Relaxed structures: P-3m1 Sc2C(0001) on R-3m CuInO2(11-20)

7 cells of Sc2C(0001) on 2 of CuInO2(11-20), with [1-100] along [1-100]; the film is strained by +3.6% and −4.6% in the plane and +0.4% along its normal. The learned potential PET-MAD placed the film on the substrate, for up to three pairs of terminations. DFT then relaxed up to 6 Å on each side of the interface, with the rest of the substrate held and the rest of the film rigid, and the same atoms of each slab alone.

The interface (21 C, 28 Cu, 28 In, 56 O and 42 Sc atoms), relaxed in r2SCAN+rVV10:
175
Lattice="5.7145 0 0 -1.9048 11.572 0 0 0 50.4" pbc="T T F"
O 2.681 1.81 6.578
O 4.939 3.952 6.567
O -1.129 7.596 6.578
O 1.13 9.738 6.567
In 0.952 2.88 6.663
Cu 4.762 5.774 6.697
In 2.857 8.666 6.663
Cu 0.952 11.56 6.697
In 3.81 2.888 8.094
In 0 8.674 8.094
O -0.039 1.803 8.24
O 1.943 3.97 8.234
O 1.866 7.589 8.24
O 3.848 9.756 8.234
Cu 1.902 5.779 8.31
Cu 3.807 11.565 8.31
O 2.86 1.829 9.818
In 0.953 2.891 9.846
O 4.761 3.953 9.815
Cu -0.948 5.783 9.806
O -0.95 7.615 9.818
In 2.858 8.677 9.846
O 0.951 9.739 9.815
Cu 0.957 11.569 9.806
Cu 0 0 11.462
O 0 1.831 11.462
In 3.81 2.893 11.462
O 1.905 3.955 11.462
Cu 1.905 5.786 11.462
O 1.905 7.617 11.462
In 0 8.679 11.462
O 3.81 9.741 11.462
Cu 2.857 0 13.112
O 2.857 1.831 13.112
In 0.952 2.893 13.112
O 4.762 3.955 13.112
Cu -0.952 5.786 13.112
O -0.952 7.617 13.112
In 2.857 8.679 13.112
O 0.952 9.741 13.112
Cu 0 0 14.761
O 0 1.831 14.761
In 3.81 2.893 14.761
O 1.905 3.955 14.761
Cu 1.905 5.786 14.761
O 1.905 7.617 14.761
In 0 8.679 14.761
O 3.81 9.741 14.761
Cu 2.857 0 16.411
O 2.857 1.831 16.411
In 0.952 2.893 16.411
O 4.762 3.955 16.411
Cu -0.952 5.786 16.411
O -0.952 7.617 16.411
In 2.857 8.679 16.411
O 0.952 9.741 16.411
Cu 0 0 18.061
O 0 1.831 18.061
In 3.81 2.893 18.061
O 1.905 3.955 18.061
Cu 1.905 5.786 18.061
O 1.905 7.617 18.061
In 0 8.679 18.061
O 3.81 9.741 18.061
Cu 2.857 0 19.71
O 2.857 1.831 19.71
In 0.952 2.893 19.71
O 4.762 3.955 19.71
Cu -0.952 5.786 19.71
O -0.952 7.617 19.71
In 2.857 8.679 19.71
O 0.952 9.741 19.71
Cu 0 0 21.36
O 0 1.831 21.36
In 3.81 2.893 21.36
O 1.905 3.955 21.36
Cu 1.905 5.786 21.36
O 1.905 7.617 21.36
In 0 8.679 21.36
O 3.81 9.741 21.36
Cu 2.857 0 23.009
O 2.857 1.831 23.009
In 0.952 2.893 23.009
O 4.762 3.955 23.009
Cu -0.952 5.786 23.009
O -0.952 7.617 23.009
In 2.857 8.679 23.009
O 0.952 9.741 23.009
Cu 1.94 5.717 24.527
O 1.891 7.543 24.506
In 0.017 8.687 24.637
O 0.044 1.842 24.676
In 3.796 2.81 24.666
O 1.904 3.898 24.668
O 3.781 9.707 24.762
Cu 3.794 11.565 24.754
O -0.753 7.511 26.238
In 2.877 8.402 26.24
Cu 4.601 5.74 26.251
O 3.572 1.484 26.435
In 0.74 3.09 26.417
O 4.433 3.95 26.392
O 0.947 9.568 26.373
Cu 1.231 11.325 26.376
Cu 4.897 1.02 27.722
In 3.106 3.05 27.974
Cu 2.706 6.701 27.98
In 0.413 8.071 27.957
O -0.002 0.909 29.375
O 3.427 9.229 29.544
O 0.32 4.304 29.586
O 3.255 5.925 29.555
Sc 0.964 2.538 30.397
Sc -1.262 10.753 30.422
Sc 4.246 4.419 30.544
Sc 1.399 5.725 30.538
Sc 4.226 7.58 30.529
Sc 3.937 1.05 30.562
Sc 1.72 9.207 30.621
C 1.97 0.989 31.732
C 4.93 2.59 31.824
C -0.261 9.263 31.838
C 2.727 10.923 31.826
C -0.519 5.961 31.918
C 2.465 7.651 31.933
C 2.234 4.316 31.955
Sc 0.81 10.891 32.941
Sc 0.072 0.944 32.992
Sc 3.015 2.595 32.964
Sc 0.319 4.24 33.047
Sc 0.546 7.57 33.007
Sc 3.296 5.925 33.075
Sc 3.579 9.237 33.066
Sc 1.937 1.06 36.108
Sc 4.931 2.713 36.108
Sc 2.209 4.366 36.108
Sc -0.512 6.019 36.108
Sc 2.481 7.672 36.108
Sc -0.24 9.325 36.108
Sc 2.754 10.979 36.108
C 0.041 1.051 37.347
C 3.034 2.704 37.347
C 0.313 4.357 37.347
C 3.306 6.01 37.347
C 0.585 7.663 37.347
C 3.578 9.316 37.347
C 0.857 10.97 37.347
Sc 3.858 1.046 38.588
Sc 1.137 2.699 38.588
Sc 4.13 4.352 38.588
Sc 1.409 6.005 38.588
Sc 4.402 7.659 38.588
Sc 1.681 9.312 38.588
Sc -1.04 10.965 38.588
Sc -0.16 1.541 41.525
Sc 2.833 3.194 41.525
Sc 0.112 4.847 41.525
Sc 3.106 6.5 41.525
Sc 0.384 8.153 41.525
Sc 3.378 9.806 41.525
Sc 0.656 11.459 41.525
C 3.661 1.538 42.799
C 0.94 3.191 42.799
C 3.933 4.845 42.799
C 1.212 6.498 42.799
C 4.205 8.151 42.799
C 1.484 9.804 42.799
C -1.237 11.457 42.799
Sc 1.763 1.523 43.974
Sc 4.756 3.176 43.974
Sc 2.035 4.829 43.974
Sc -0.686 6.482 43.974
Sc 2.307 8.136 43.974
Sc -0.414 9.789 43.974
Sc 2.579 11.442 43.974

The strained slab of P-3m1 Sc2C(0001) alone (21 C and 42 Sc atoms), relaxed in r2SCAN+rVV10:
63
Lattice="5.7145 0 0 -1.9048 11.572 0 0 0 26.88" pbc="T T F"
Sc 3.75 1.12 6.785
Sc 1.029 2.773 6.785
Sc 4.022 4.426 6.785
Sc 1.301 6.079 6.785
Sc 4.295 7.732 6.785
Sc 1.573 9.385 6.785
Sc -1.148 11.038 6.785
C 1.846 1.096 7.888
C 4.839 2.749 7.888
C 2.118 4.402 7.888
C -0.603 6.055 7.888
C 2.39 7.708 7.888
C -0.331 9.361 7.888
C 2.662 11.014 7.887
Sc -0.051 1.105 9.223
Sc 2.942 2.759 9.223
Sc 0.221 4.412 9.223
Sc 3.214 6.065 9.223
Sc 0.493 7.718 9.223
Sc 3.486 9.371 9.223
Sc 0.765 11.024 9.223
Sc 1.78 1.369 12.202
Sc 4.773 3.022 12.202
Sc 2.052 4.675 12.202
Sc -0.67 6.328 12.202
Sc 2.324 7.981 12.202
Sc -0.397 9.634 12.202
Sc 2.596 11.288 12.202
C -0.117 1.359 13.441
C 2.876 3.013 13.441
C 0.155 4.666 13.441
C 3.148 6.319 13.441
C 0.427 7.972 13.441
C 3.42 9.625 13.441
C 0.699 11.278 13.441
Sc 3.7 1.355 14.682
Sc 0.979 3.008 14.682
Sc 3.972 4.661 14.682
Sc 1.251 6.314 14.682
Sc 4.244 7.968 14.682
Sc 1.523 9.621 14.682
Sc -1.198 11.274 14.682
Sc 2.404 0.196 17.619
Sc 5.397 1.849 17.619
Sc 2.676 3.503 17.619
Sc -0.045 5.156 17.619
Sc 2.948 6.809 17.619
Sc 0.227 8.462 17.619
Sc 3.22 10.115 17.619
C 0.51 0.194 18.893
C 3.503 1.847 18.893
C 0.782 3.5 18.893
C 3.775 5.154 18.893
C 1.054 6.807 18.893
C 4.048 8.46 18.893
C 1.326 10.113 18.893
Sc 4.326 0.179 20.068
Sc 1.605 1.832 20.068
Sc 4.598 3.485 20.068
Sc 1.877 5.138 20.068
Sc -0.844 6.791 20.068
Sc 2.149 8.444 20.068
Sc -0.572 10.098 20.068
